Relaxed structures from a DFT study of Ag on Ti's site in TiO2 (P42/mnm)

They can include metastable forms and reference structures, such as a clean host or a free molecule. Learned potentials proposed many of the starting structures, and made any amorphous part.

The perfect supercell (216 O and 108 Ti atoms), relaxed in HSE06:
324
Lattice="0 -13.7886 -8.8595 0 -13.7886 8.8595 -13.7886 -9.1924 0" pbc="T T T"
O -12.896 -23.874 -7.383
O -10.085 -22.088 -7.383
Ti -11.49 -20.683 -7.383
O -8.3 -19.278 -7.383
O -5.489 -17.492 -7.383
Ti -6.894 -16.087 -7.383
Ti -2.298 -16.087 -7.383
O -3.703 -14.681 -7.383
O -0.893 -12.896 -7.383
O -12.383 -26.172 -5.906
O -10.598 -24.386 -5.906
Ti -9.192 -22.981 -5.906
O -12.383 -21.576 -5.906
O -7.787 -21.576 -5.906
O -10.598 -19.79 -5.906
O -6.001 -19.79 -5.906
Ti -9.192 -18.385 -5.906
Ti -4.596 -18.385 -5.906
O -7.787 -16.979 -5.906
O -3.191 -16.979 -5.906
O -6.001 -15.194 -5.906
O -1.405 -15.194 -5.906
Ti -4.596 -13.789 -5.906
Ti 0 -13.789 -5.906
O -3.191 -12.383 -5.906
O -1.405 -10.598 -5.906
Ti 0 -9.192 -5.906
O -12.896 -28.47 -4.43
O -10.085 -26.684 -4.43
Ti -11.49 -25.279 -4.43
O -12.896 -23.874 -4.43
O -8.3 -23.874 -4.43
O -10.085 -22.088 -4.43
O -5.489 -22.088 -4.43
Ti -11.49 -20.683 -4.43
Ti -6.894 -20.683 -4.43
Ti -2.298 -20.683 -4.43
O -12.896 -19.278 -4.43
O -8.3 -19.278 -4.43
O -3.703 -19.278 -4.43
O -10.085 -17.492 -4.43
O -5.489 -17.492 -4.43
O -0.893 -17.492 -4.43
Ti -11.49 -16.087 -4.43
Ti -6.894 -16.087 -4.43
Ti -2.298 -16.087 -4.43
O -8.3 -14.681 -4.43
O -3.703 -14.681 -4.43
O -5.489 -12.896 -4.43
O -0.893 -12.896 -4.43
Ti -6.894 -11.49 -4.43
Ti -2.298 -11.49 -4.43
O -3.703 -10.085 -4.43
O -0.893 -8.3 -4.43
O -12.383 -30.768 -2.953
O -10.598 -28.982 -2.953
Ti -9.192 -27.577 -2.953
O -12.383 -26.172 -2.953
O -7.787 -26.172 -2.953
O -10.598 -24.386 -2.953
O -6.001 -24.386 -2.953
Ti -9.192 -22.981 -2.953
Ti -4.596 -22.981 -2.953
O -12.383 -21.576 -2.953
O -7.787 -21.576 -2.953
O -3.191 -21.576 -2.953
O -10.598 -19.79 -2.953
O -6.001 -19.79 -2.953
O -1.405 -19.79 -2.953
Ti -9.192 -18.385 -2.953
Ti -4.596 -18.385 -2.953
Ti 0 -18.385 -2.953
O -12.383 -16.979 -2.953
O -7.787 -16.979 -2.953
O -3.191 -16.979 -2.953
O -10.598 -15.194 -2.953
O -6.001 -15.194 -2.953
O -1.405 -15.194 -2.953
Ti -9.192 -13.789 -2.953
Ti -4.596 -13.789 -2.953
Ti 0 -13.789 -2.953
O -7.787 -12.383 -2.953
O -3.191 -12.383 -2.953
O -6.001 -10.598 -2.953
O -1.405 -10.598 -2.953
Ti -4.596 -9.192 -2.953
Ti 0 -9.192 -2.953
O -3.191 -7.787 -2.953
O -1.405 -6.001 -2.953
Ti 0 -4.596 -2.953
O -12.896 -33.066 -1.477
O -10.085 -31.281 -1.477
Ti -11.49 -29.875 -1.477
O -12.896 -28.47 -1.477
O -8.3 -28.47 -1.477
O -10.085 -26.684 -1.477
O -5.489 -26.684 -1.477
Ti -11.49 -25.279 -1.477
Ti -6.894 -25.279 -1.477
Ti -2.298 -25.279 -1.477
O -12.896 -23.874 -1.477
O -8.3 -23.874 -1.477
O -3.703 -23.874 -1.477
O -10.085 -22.088 -1.477
O -5.489 -22.088 -1.477
O -0.893 -22.088 -1.477
Ti -11.49 -20.683 -1.477
Ti -6.894 -20.683 -1.477
Ti -2.298 -20.683 -1.477
O -12.896 -19.278 -1.477
O -8.3 -19.278 -1.477
O -3.703 -19.278 -1.477
O -10.085 -17.492 -1.477
O -5.489 -17.492 -1.477
O -0.893 -17.492 -1.477
Ti -11.49 -16.087 -1.477
Ti -6.894 -16.087 -1.477
Ti -2.298 -16.087 -1.477
O -12.896 -14.681 -1.477
O -8.3 -14.681 -1.477
O -3.703 -14.681 -1.477
O -10.085 -12.896 -1.477
O -5.489 -12.896 -1.477
O -0.893 -12.896 -1.477
Ti -11.49 -11.49 -1.477
Ti -6.894 -11.49 -1.477
Ti -2.298 -11.49 -1.477
O -8.3 -10.085 -1.477
O -3.703 -10.085 -1.477
O -5.489 -8.3 -1.477
O -0.893 -8.3 -1.477
Ti -6.894 -6.894 -1.477
Ti -2.298 -6.894 -1.477
O -3.703 -5.489 -1.477
O -0.893 -3.703 -1.477
O -12.383 -35.364 0
O -10.598 -33.579 0
Ti -9.192 -32.173 0
O -12.383 -30.768 0
O -7.787 -30.768 0
O -10.598 -28.982 0
O -6.001 -28.982 0
Ti -9.192 -27.577 0
Ti -4.596 -27.577 0
O -12.383 -26.172 0
O -7.787 -26.172 0
O -3.191 -26.172 0
O -10.598 -24.386 0
O -6.001 -24.386 0
O -1.405 -24.386 0
Ti -9.192 -22.981 0
Ti -4.596 -22.981 0
Ti 0 -22.981 0
O -12.383 -21.576 0
O -7.787 -21.576 0
O -3.191 -21.576 0
O -10.598 -19.79 0
O -6.001 -19.79 0
O -1.405 -19.79 0
Ti -9.192 -18.385 0
Ti -4.596 -18.385 0
Ti 0 -18.385 0
O -12.383 -16.979 0
O -7.787 -16.979 0
O -3.191 -16.979 0
O -10.598 -15.194 0
O -6.001 -15.194 0
O -1.405 -15.194 0
Ti -9.192 -13.789 0
Ti -4.596 -13.789 0
Ti 0 -13.789 0
O -12.383 -12.383 0
O -7.787 -12.383 0
O -3.191 -12.383 0
O -10.598 -10.598 0
O -6.001 -10.598 0
O -1.405 -10.598 0
Ti -9.192 -9.192 0
Ti -4.596 -9.192 0
Ti 0 -9.192 0
O -7.787 -7.787 0
O -3.191 -7.787 0
O -6.001 -6.001 0
O -1.405 -6.001 0
Ti -4.596 -4.596 0
Ti 0 -4.596 0
O -3.191 -3.191 0
O -1.405 -1.405 0
Ti 0 0 0
O -12.896 -33.066 1.477
O -10.085 -31.281 1.477
Ti -11.49 -29.875 1.477
O -12.896 -28.47 1.477
O -8.3 -28.47 1.477
O -10.085 -26.684 1.477
O -5.489 -26.684 1.477
Ti -11.49 -25.279 1.477
Ti -6.894 -25.279 1.477
Ti -2.298 -25.279 1.477
O -12.896 -23.874 1.477
O -8.3 -23.874 1.477
O -3.703 -23.874 1.477
O -10.085 -22.088 1.477
O -5.489 -22.088 1.477
O -0.893 -22.088 1.477
Ti -11.49 -20.683 1.477
Ti -6.894 -20.683 1.477
Ti -2.298 -20.683 1.477
O -12.896 -19.278 1.477
O -8.3 -19.278 1.477
O -3.703 -19.278 1.477
O -10.085 -17.492 1.477
O -5.489 -17.492 1.477
O -0.893 -17.492 1.477
Ti -11.49 -16.087 1.477
Ti -6.894 -16.087 1.477
Ti -2.298 -16.087 1.477
O -12.896 -14.681 1.477
O -8.3 -14.681 1.477
O -3.703 -14.681 1.477
O -10.085 -12.896 1.477
O -5.489 -12.896 1.477
O -0.893 -12.896 1.477
Ti -11.49 -11.49 1.477
Ti -6.894 -11.49 1.477
Ti -2.298 -11.49 1.477
O -8.3 -10.085 1.477
O -3.703 -10.085 1.477
O -5.489 -8.3 1.477
O -0.893 -8.3 1.477
Ti -6.894 -6.894 1.477
Ti -2.298 -6.894 1.477
O -3.703 -5.489 1.477
O -0.893 -3.703 1.477
O -12.383 -30.768 2.953
O -10.598 -28.982 2.953
Ti -9.192 -27.577 2.953
O -12.383 -26.172 2.953
O -7.787 -26.172 2.953
O -10.598 -24.386 2.953
O -6.001 -24.386 2.953
Ti -9.192 -22.981 2.953
Ti -4.596 -22.981 2.953
O -12.383 -21.576 2.953
O -7.787 -21.576 2.953
O -3.191 -21.576 2.953
O -10.598 -19.79 2.953
O -6.001 -19.79 2.953
O -1.405 -19.79 2.953
Ti -9.192 -18.385 2.953
Ti -4.596 -18.385 2.953
Ti 0 -18.385 2.953
O -12.383 -16.979 2.953
O -7.787 -16.979 2.953
O -3.191 -16.979 2.953
O -10.598 -15.194 2.953
O -6.001 -15.194 2.953
O -1.405 -15.194 2.953
Ti -9.192 -13.789 2.953
Ti -4.596 -13.789 2.953
Ti 0 -13.789 2.953
O -7.787 -12.383 2.953
O -3.191 -12.383 2.953
O -6.001 -10.598 2.953
O -1.405 -10.598 2.953
Ti -4.596 -9.192 2.953
Ti 0 -9.192 2.953
O -3.191 -7.787 2.953
O -1.405 -6.001 2.953
Ti 0 -4.596 2.953
O -12.896 -28.47 4.43
O -10.085 -26.684 4.43
Ti -11.49 -25.279 4.43
O -12.896 -23.874 4.43
O -8.3 -23.874 4.43
O -10.085 -22.088 4.43
O -5.489 -22.088 4.43
Ti -11.49 -20.683 4.43
Ti -6.894 -20.683 4.43
Ti -2.298 -20.683 4.43
O -12.896 -19.278 4.43
O -8.3 -19.278 4.43
O -3.703 -19.278 4.43
O -10.085 -17.492 4.43
O -5.489 -17.492 4.43
O -0.893 -17.492 4.43
Ti -11.49 -16.087 4.43
Ti -6.894 -16.087 4.43
Ti -2.298 -16.087 4.43
O -8.3 -14.681 4.43
O -3.703 -14.681 4.43
O -5.489 -12.896 4.43
O -0.893 -12.896 4.43
Ti -6.894 -11.49 4.43
Ti -2.298 -11.49 4.43
O -3.703 -10.085 4.43
O -0.893 -8.3 4.43
O -12.383 -26.172 5.906
O -10.598 -24.386 5.906
Ti -9.192 -22.981 5.906
O -12.383 -21.576 5.906
O -7.787 -21.576 5.906
O -10.598 -19.79 5.906
O -6.001 -19.79 5.906
Ti -9.192 -18.385 5.906
Ti -4.596 -18.385 5.906
O -7.787 -16.979 5.906
O -3.191 -16.979 5.906
O -6.001 -15.194 5.906
O -1.405 -15.194 5.906
Ti -4.596 -13.789 5.906
Ti 0 -13.789 5.906
O -3.191 -12.383 5.906
O -1.405 -10.598 5.906
Ti 0 -9.192 5.906
O -12.896 -23.874 7.383
O -10.085 -22.088 7.383
Ti -11.49 -20.683 7.383
O -8.3 -19.278 7.383
O -5.489 -17.492 7.383
Ti -6.894 -16.087 7.383
Ti -2.298 -16.087 7.383
O -3.703 -14.681 7.383
O -0.893 -12.896 7.383

A periodic cell (1 Ag, 96 O and 47 Ti atoms, net moment 1 μB), relaxed in HSE06:
144
Lattice="0 9.1924 8.8595 9.1924 0 -8.8595 0 9.1924 -8.8595" pbc="T T T"
O 7.773 7.775 -14.76
Ti 6.951 6.906 -13.292
O 5.488 8.299 -13.287
O 8.298 10.086 -13.277
Ti 6.855 11.443 -13.288
O 7.789 7.785 -11.812
Ti 4.621 9.155 -11.809
Ti 9.161 9.187 -11.803
O 6.005 10.598 -11.818
O 7.786 12.381 -11.813
Ti 6.94 11.54 -10.351
O 8.297 5.485 -10.331
Ti 6.85 6.832 -10.336
O 5.486 8.297 -10.336
O 3.72 10.098 -10.34
O 8.298 10.084 -10.336
O 5.493 12.896 -10.342
O 8.295 14.672 -10.341
O 7.792 3.179 -8.86
O 5.999 6.001 -8.86
O 3.179 7.792 -8.86
O 7.787 7.787 -8.858
Ti 9.142 9.119 -8.861
Ti 4.62 9.263 -8.859
O 6.003 10.597 -8.856
O 7.787 12.385 -8.863
Ti 4.633 13.799 -8.862
Ti 9.164 13.833 -8.863
Ti 6.836 2.311 -7.402
O 5.487 3.698 -7.389
O 3.698 5.488 -7.389
O 8.297 5.483 -7.387
Ti 2.316 6.836 -7.398
Ti 6.84 6.885 -7.379
O 5.484 8.295 -7.385
O 3.719 10.095 -7.379
O 8.297 10.084 -7.386
Ti 6.903 11.459 -7.373
Ti 2.315 11.554 -7.391
O 5.492 12.895 -7.379
O 8.294 14.67 -7.38
Ti 6.866 16.126 -7.368
O 8.283 0.905 -7.319
O 0.905 8.284 -7.318
O 6.002 1.403 -5.908
O 3.191 3.192 -5.914
O 7.79 3.188 -5.911
Ti 9.135 4.533 -5.907
Ti 4.61 4.609 -5.87
O 1.403 6.002 -5.907
O 5.996 5.996 -5.919
O 3.189 7.79 -5.91
O 7.787 7.785 -5.911
Ti 4.537 9.141 -5.91
Ti 0.056 9.251 -5.901
O 1.413 10.607 -5.902
O 6.01 10.601 -5.905
O 3.203 12.392 -5.887
O 7.789 12.382 -5.907
Ti 4.647 13.807 -5.913
Ti 9.149 13.761 -5.906
O 5.992 15.181 -5.891
Ti 2.366 2.312 -4.436
O 0.893 3.704 -4.43
O 5.49 3.702 -4.443
O 3.704 5.489 -4.44
O 8.301 5.488 -4.435
Ti 2.234 6.879 -4.426
Ti 6.963 6.91 -4.424
O 0.894 8.297 -4.419
O 5.488 8.3 -4.432
O 3.703 10.085 -4.431
O 8.3 10.086 -4.442
Ti 6.88 11.431 -4.433
Ti 2.354 11.499 -4.43
O 0.892 12.895 -4.429
O 5.49 12.895 -4.421
O 3.704 14.681 -4.42
O 8.3 14.68 -4.431
O 3.204 3.199 -2.975
Ti 0.033 4.556 -2.954
O 1.406 6.004 -2.958
O 5.993 5.989 -2.971
O 3.189 7.786 -2.954
O 7.779 7.775 -2.961
Ti 4.645 9.178 -2.96
O 6.003 10.594 -2.957
Ti 0.044 13.778 -2.954
Ti 4.581 13.782 -2.989
O 1.403 15.193 -2.958
Ti 4.61 4.637 -2.945
O 1.406 10.596 -2.948
O 3.195 12.384 -2.95
O 7.792 12.382 -2.949
O 5.999 15.188 -2.943
O 3.193 16.982 -2.95
Ti 2.324 2.311 -1.479
O 0.906 3.718 -1.484
O 3.705 5.492 -1.485
Ti 2.342 6.942 -1.489
Ti 6.876 6.89 -1.486
O 0.892 8.297 -1.474
O 5.482 8.294 -1.486
O 3.703 10.085 -1.473
O 8.286 10.1 -1.542
Ti 2.245 11.443 -1.484
Ti 6.901 11.573 -1.464
O 0.893 12.896 -1.478
O 5.49 12.893 -1.471
O 3.701 14.682 -1.473
Ti 2.377 16.101 -1.46
O 0.909 17.478 -1.543
Ag 0.003 0.002 -0.001
O 1.483 1.481 -0.001
O 3.211 3.214 0
Ti 0.018 4.663 0.002
O 1.406 6.001 0.003
O 5.977 5.982 -0.003
O 7.715 7.713 -0.001
O 3.193 7.786 -0.003
Ti 4.564 9.233 -0.002
O 1.406 10.601 -0.002
O 6.007 10.592 0
O 3.193 12.388 0.001
Ti 4.53 13.722 -0.001
O 1.398 15.201 0
O 0.905 3.716 1.482
O 3.703 5.49 1.483
Ti 2.308 6.854 1.487
O 0.891 8.297 1.474
O 5.479 8.293 1.482
O 3.703 10.082 1.472
Ti 2.232 11.496 1.48
O 0.891 12.894 1.474
Ti 0.022 9.182 2.939
O 1.404 10.596 2.946
O 1.412 6.006 2.954
O 3.192 7.787 2.952
Ti 4.555 9.155 2.953
Ti 2.253 6.862 4.428
O 0.896 8.298 4.416
O 3.704 10.086 4.426
Ti 0.043 9.24 5.899
O 1.416 10.604 5.903

A periodic cell (1 Ag, 96 O and 47 Ti atoms, charge -1), relaxed in HSE06:
144
Lattice="0 9.1924 8.8595 9.1924 0 -8.8595 0 9.1924 -8.8595" pbc="T T T"
O 7.772 7.782 -14.755
O 8.313 5.511 -13.298
O 8.304 10.078 -13.252
Ti 6.956 11.414 -13.291
Ti 9.119 4.584 -11.811
O 7.782 7.787 -11.805
Ti 9.18 9.115 -11.802
Ti 4.593 9.252 -11.818
O 6.005 10.592 -11.812
O 7.791 12.377 -11.81
O 8.299 5.489 -10.327
Ti 6.813 6.872 -10.333
O 5.479 8.295 -10.33
O 3.712 10.095 -10.34
O 8.299 10.088 -10.323
Ti 6.966 11.518 -10.349
O 5.499 12.89 -10.334
O 8.294 14.677 -10.34
O 7.797 3.175 -8.872
O 5.997 5.998 -8.861
O 7.785 7.786 -8.856
Ti 9.171 9.177 -8.858
Ti 4.66 9.25 -8.85
O 5.994 10.6 -8.86
O 3.208 12.398 -8.855
O 7.789 12.395 -8.866
O 3.17 7.792 -8.847
Ti 6.841 2.26 -7.406
O 5.505 3.685 -7.392
O 3.727 5.468 -7.376
O 8.294 5.48 -7.388
Ti 2.311 6.856 -7.39
Ti 6.953 6.894 -7.377
O 5.493 8.304 -7.39
O 3.702 10.079 -7.373
O 8.299 10.094 -7.396
Ti 2.346 11.511 -7.395
Ti 6.858 11.531 -7.359
O 5.487 12.905 -7.383
O 8.31 14.687 -7.373
Ti 6.937 16.091 -7.375
O 8.312 0.871 -7.336
O 1.023 8.171 -7.082
O 6.021 1.389 -5.912
O 3.195 3.188 -5.912
O 7.806 3.173 -5.909
Ti 9.168 4.521 -5.901
Ti 4.661 4.63 -5.892
O 1.454 5.921 -5.865
O 6.003 5.995 -5.912
O 3.27 7.737 -5.864
O 7.785 7.781 -5.917
Ti 4.563 9.111 -5.91
Ti 0.076 9.15 -5.91
O 1.408 10.612 -5.894
O 5.992 10.621 -5.919
O 3.193 12.393 -5.893
O 7.771 12.399 -5.918
Ti 4.564 13.857 -5.898
O 5.99 15.191 -5.894
O 8.28 10.11 -4.486
Ti 6.853 11.519 -4.473
O 3.713 0.897 -4.433
Ti 2.315 2.343 -4.429
O 5.504 3.691 -4.435
O 3.727 5.469 -4.424
O 8.301 5.485 -4.434
Ti 2.332 6.851 -4.389
Ti 6.911 6.941 -4.418
O 0.913 8.277 -4.374
O 5.513 8.317 -4.423
O 3.68 10.07 -4.437
Ti 2.295 11.472 -4.448
O 0.893 12.902 -4.427
O 5.465 12.917 -4.437
O 3.689 14.696 -4.426
Ti 6.896 16.071 -4.429
O 5.481 17.49 -4.427
O 3.202 3.196 -2.968
Ti 4.65 4.55 -2.963
O 5.998 5.992 -2.966
O 7.786 7.775 -2.967
Ti 4.621 9.274 -2.951
O 5.923 10.649 -2.998
O 3.189 12.391 -2.951
O 7.738 12.466 -2.995
Ti 4.531 13.752 -2.972
Ti 0.017 13.864 -2.963
O 1.387 15.213 -2.952
O 1.423 5.989 -2.943
O 3.201 7.766 -2.941
Ti 9.128 9.247 -2.95
O 1.406 10.604 -2.943
O 5.998 15.198 -2.949
O 3.172 16.997 -2.948
O 8.17 10.215 -1.78
Ti 2.262 2.284 -1.489
O 0.882 3.7 -1.487
O 3.707 5.482 -1.477
Ti 2.335 6.867 -1.503
Ti 6.854 6.866 -1.464
O 0.893 8.291 -1.465
O 5.491 8.308 -1.487
O 3.699 10.082 -1.471
Ti 2.229 11.462 -1.482
Ti 6.883 11.533 -1.47
O 0.898 12.905 -1.472
O 5.465 12.917 -1.484
O 3.686 14.7 -1.468
Ti 2.355 16.128 -1.456
O 0.88 17.515 -1.524
Ag 0 0 -0.001
O 1.463 1.465 0.001
Ti 0.007 4.594 -0.008
Ti 4.589 4.596 -0.002
O 1.404 5.991 0.006
O 5.986 5.988 -0.005
O 7.73 7.728 -0.002
O 3.2 7.786 0
Ti 4.551 9.127 -0.01
O 1.409 10.6 -0.003
O 6.022 10.593 -0.013
O 3.197 12.388 0.003
Ti 0.013 13.785 0.001
Ti 4.58 13.775 -0.001
O 1.396 15.21 0.012
O 0.899 3.71 1.479
O 3.694 5.496 1.474
Ti 2.229 6.872 1.487
O 0.893 8.297 1.463
O 5.481 8.293 1.478
O 3.712 10.09 1.47
Ti 2.367 11.485 1.471
O 0.892 12.896 1.467
O 1.403 6.01 2.95
Ti 0.02 9.276 2.94
O 1.41 10.599 2.942
Ti 0.063 13.798 2.948
O 3.188 7.795 2.951
Ti 4.594 9.132 2.958
Ti 2.23 6.964 4.43
O 0.889 8.308 4.391
O 0.88 12.877 4.437
O 1.421 10.604 5.896

A periodic cell (1 Ag, 96 O and 47 Ti atoms, charge -2, net moment 1 μB), relaxed in HSE06:
144
Lattice="0 9.1924 8.8595 9.1924 0 -8.8595 0 9.1924 -8.8595" pbc="T T T"
O 7.777 7.774 -14.756
Ti 9.161 9.269 -14.766
O 8.305 5.492 -13.291
Ti 6.914 6.93 -13.299
O 5.51 8.316 -13.298
O 8.288 10.1 -13.229
Ti 9.16 4.534 -11.817
O 7.785 7.781 -11.802
Ti 4.558 9.121 -11.816
Ti 9.166 9.208 -11.822
O 5.995 10.613 -11.801
O 7.774 12.392 -11.801
Ti 6.908 11.494 -10.374
O 8.294 5.481 -10.329
Ti 6.868 6.844 -10.341
O 5.489 8.297 -10.326
O 3.706 10.08 -10.346
O 8.292 10.09 -10.323
O 5.489 12.899 -10.342
O 8.308 14.682 -10.347
O 7.795 3.167 -8.856
O 6.001 6.001 -8.86
O 3.165 7.797 -8.864
O 7.786 7.784 -8.86
Ti 9.159 9.118 -8.858
Ti 4.642 9.242 -8.865
O 5.989 10.597 -8.858
O 7.789 12.397 -8.859
Ti 4.615 13.762 -8.862
Ti 9.158 13.76 -8.865
Ti 6.882 2.317 -7.404
O 5.47 3.719 -7.376
O 3.696 5.491 -7.383
O 8.298 5.489 -7.394
Ti 2.245 6.947 -7.406
Ti 6.849 6.879 -7.376
O 5.481 8.294 -7.391
O 3.711 10.088 -7.377
O 8.293 10.089 -7.402
Ti 2.296 11.511 -7.395
Ti 6.932 11.461 -7.366
O 5.497 12.891 -7.381
O 8.299 14.676 -7.377
Ti 6.87 16.097 -7.396
O 0.932 8.259 -7.223
O 8.168 1.023 -7.078
O 5.921 1.451 -5.863
O 3.188 3.195 -5.908
O 7.741 3.272 -5.866
Ti 4.552 4.641 -5.927
Ti 9.122 4.555 -5.909
O 1.407 5.981 -5.887
O 5.997 6.003 -5.913
O 3.21 7.784 -5.891
O 7.782 7.784 -5.919
Ti 4.532 9.155 -5.908
O 1.421 10.61 -5.899
O 6.008 10.599 -5.914
O 3.206 12.392 -5.882
O 7.789 12.38 -5.915
Ti 4.659 13.779 -5.895
O 5.994 15.18 -5.884
O 8.3 10.086 -4.479
Ti 6.923 11.435 -4.465
Ti 2.344 16.023 -4.47
Ti 2.334 2.332 -4.411
Ti 6.82 2.351 -4.398
O 5.478 3.716 -4.422
O 3.695 5.5 -4.433
O 8.317 5.51 -4.422
Ti 2.241 6.919 -4.402
Ti 6.937 6.915 -4.419
O 0.894 8.298 -4.381
O 5.493 8.306 -4.429
O 3.701 10.08 -4.432
Ti 2.329 11.518 -4.448
O 0.878 12.876 -4.439
O 5.5 12.887 -4.429
O 3.717 14.67 -4.439
O 3.201 3.206 -2.979
Ti 4.596 4.654 -2.955
O 5.989 5.994 -2.977
O 7.774 7.778 -2.964
Ti 4.653 9.208 -2.962
O 5.981 10.601 -2.973
O 3.195 12.381 -2.953
O 7.784 12.403 -2.97
Ti 0.072 13.816 -2.959
O 1.451 15.114 -2.997
O 3.272 16.934 -2.995
O 1.408 6.006 -2.947
O 3.189 7.786 -2.946
O 1.41 10.597 -2.937
Ti 4.619 13.747 -2.932
O 6.003 15.19 -2.948
O 1.022 17.363 -1.784
O 8.258 10.126 -1.637
Ti 2.313 2.297 -1.464
O 0.896 3.711 -1.484
O 3.699 5.497 -1.481
Ti 2.304 6.91 -1.502
Ti 6.898 6.874 -1.461
O 0.897 8.292 -1.458
O 5.484 8.3 -1.484
O 3.707 10.087 -1.47
Ti 2.275 11.438 -1.482
Ti 6.947 11.447 -1.46
O 0.892 12.892 -1.468
O 5.49 12.888 -1.478
O 3.718 14.663 -1.485
Ti 2.315 16.08 -1.461
Ag -0.001 0 -0.001
O 1.505 1.505 0
O 3.224 3.224 0
Ti 0.045 4.65 0
O 1.407 5.988 -0.002
O 5.97 5.971 0
O 7.688 7.689 0
O 3.207 7.787 -0.002
Ti 4.562 9.168 -0.003
O 1.41 10.602 -0.001
O 6.021 10.588 0.004
O 3.194 12.386 0
Ti 4.547 13.733 0.001
O 1.394 15.215 -0.006
O 0.887 3.705 1.486
O 3.706 5.49 1.482
Ti 2.346 6.858 1.504
O 0.896 8.293 1.461
O 5.489 8.308 1.487
O 3.7 10.084 1.466
Ti 2.249 11.482 1.483
O 0.895 12.9 1.469
O 1.423 5.994 2.941
O 3.201 7.773 2.941
O 1.405 10.601 2.936
Ti 0.033 9.17 2.957
Ti 4.62 9.26 2.952
Ti 0.01 13.838 2.955
O 0.91 8.287 4.369
O 3.685 10.071 4.438
O 0.889 12.893 4.431
Ti 0.071 9.169 5.906
O 1.418 10.614 5.898

A periodic cell (1 Ag, 96 O and 47 Ti atoms, charge -2, net moment 1 μB), relaxed in HSE06:
144
Lattice="0 9.1924 8.8595 9.1924 0 -8.8595 0 9.1924 -8.8595" pbc="T T T"
Ti 9.191 9.196 -17.711
O 7.783 7.785 -14.76
Ti 6.935 6.862 -13.29
O 8.29 10.09 -13.272
Ti 6.929 11.523 -13.284
O 7.794 7.78 -11.816
Ti 4.641 9.236 -11.817
Ti 9.165 9.168 -11.824
O 5.993 10.587 -11.818
O 7.775 12.369 -11.827
O 5.515 8.308 -10.357
O 3.713 10.11 -10.357
O 8.213 14.63 -10.388
O 8.294 5.481 -10.33
Ti 6.827 6.885 -10.343
O 8.298 10.085 -10.336
Ti 6.902 11.496 -10.314
O 5.49 12.893 -10.337
O 3.242 7.836 -9.031
O 7.793 3.195 -8.86
Ti 9.128 4.53 -8.882
O 6.003 6 -8.87
O 7.782 7.791 -8.851
Ti 9.186 9.185 -8.861
O 6.002 10.596 -8.862
O 3.196 12.377 -8.851
O 7.771 12.366 -8.871
O 6 15.19 -8.85
Ti 4.605 4.588 -8.849
Ti 4.56 9.154 -8.834
O 8.278 0.917 -7.384
Ti 6.844 2.246 -7.38
O 5.515 3.679 -7.385
O 3.787 5.404 -7.384
O 8.284 5.487 -7.387
Ag 2.297 6.891 -7.382
Ti 6.971 6.886 -7.381
O 5.469 8.292 -7.378
O 0.81 8.381 -7.384
O 3.698 10.064 -7.378
O 8.299 10.088 -7.383
Ti 6.872 11.477 -7.386
Ti 2.294 11.566 -7.381
O 5.494 12.893 -7.384
O 8.328 14.694 -7.388
Ti 6.892 16.167 -7.389
O 5.995 1.398 -5.911
O 3.19 3.185 -5.901
O 7.786 3.188 -5.903
Ti 4.631 4.626 -5.913
Ti 9.187 4.588 -5.872
O 5.999 6.01 -5.894
O 7.789 7.787 -5.919
Ti 0.031 9.231 -5.915
Ti 4.606 9.2 -5.92
O 1.415 10.594 -5.894
O 6.02 10.615 -5.898
O 3.192 12.383 -5.919
O 7.791 12.386 -5.902
Ti 4.631 13.83 -5.901
O 6.008 15.188 -5.912
O 1.358 5.953 -5.728
O 3.33 7.925 -5.578
Ti 6.94 11.538 -4.457
Ti 2.266 2.336 -4.431
O 5.495 3.692 -4.412
O 3.714 5.475 -4.423
O 8.295 5.476 -4.445
Ti 2.345 6.94 -4.427
Ti 6.85 6.957 -4.427
O 0.88 8.308 -4.422
O 5.575 8.348 -4.383
O 8.302 10.087 -4.431
O 3.753 10.17 -4.383
Ti 2.364 11.447 -4.427
O 0.881 12.89 -4.445
O 5.493 12.897 -4.431
O 3.712 14.679 -4.445
O 8.274 14.672 -4.407
Ti 2.339 16.129 -4.417
O 5.491 17.495 -4.439
O 3.186 3.196 -2.956
Ti 4.575 4.563 -2.962
O 5.979 6.019 -2.965
O 1.424 10.574 -2.965
Ti 0.024 13.812 -2.986
O 1.391 15.178 -3.023
O 5.997 15.202 -2.952
O 3.191 16.978 -3.004
Ti 0.003 4.597 -2.935
O 1.4 5.995 -2.9
O 3.203 7.797 -2.885
O 7.811 7.768 -2.945
Ti 4.614 9.209 -2.909
Ti 9.159 9.157 -2.945
O 6.011 10.605 -2.938
O 3.174 12.405 -2.945
O 7.794 12.389 -2.95
Ti 4.567 13.75 -2.942
Ti 2.291 2.229 -1.484
O 0.886 3.696 -1.47
O 3.703 5.478 -1.463
Ti 6.898 6.797 -1.479
Ti 2.271 6.867 -1.487
O 0.883 8.298 -1.464
O 5.491 8.306 -1.464
O 3.712 10.086 -1.464
O 8.291 10.091 -1.496
Ti 2.202 11.492 -1.479
Ti 6.868 11.456 -1.494
O 0.843 12.808 -1.528
O 5.496 12.885 -1.496
O 3.718 14.672 -1.485
Ti 2.283 16.063 -1.476
O 0.885 17.505 -1.486
O 1.27 15.057 -0.339
O 1.406 1.405 -0.01
Ti 4.589 4.594 -0.001
O 1.403 5.998 0.018
O 3.198 7.793 0.017
O 7.788 7.777 -0.012
Ti 4.538 9.132 -0.022
O 1.403 10.595 0.009
O 6.004 10.599 -0.003
O 3.183 12.382 -0.012
Ti 0.007 13.793 0.015
O 0.893 3.686 1.473
O 3.707 5.483 1.476
Ti 2.244 6.846 1.478
O 0.888 8.301 1.476
O 5.504 8.298 1.478
O 3.704 10.099 1.478
Ti 2.379 11.485 1.47
O 0.907 12.922 1.471
O 1.396 5.991 2.928
O 3.196 7.791 2.938
O 1.401 10.603 2.947
Ti 0.053 13.84 2.926
Ti 0.032 9.232 2.956
Ti 4.585 9.179 2.992
O 0.891 8.306 4.416
O 3.708 10.086 4.421
O 0.885 12.868 4.453
O 1.415 10.591 5.907
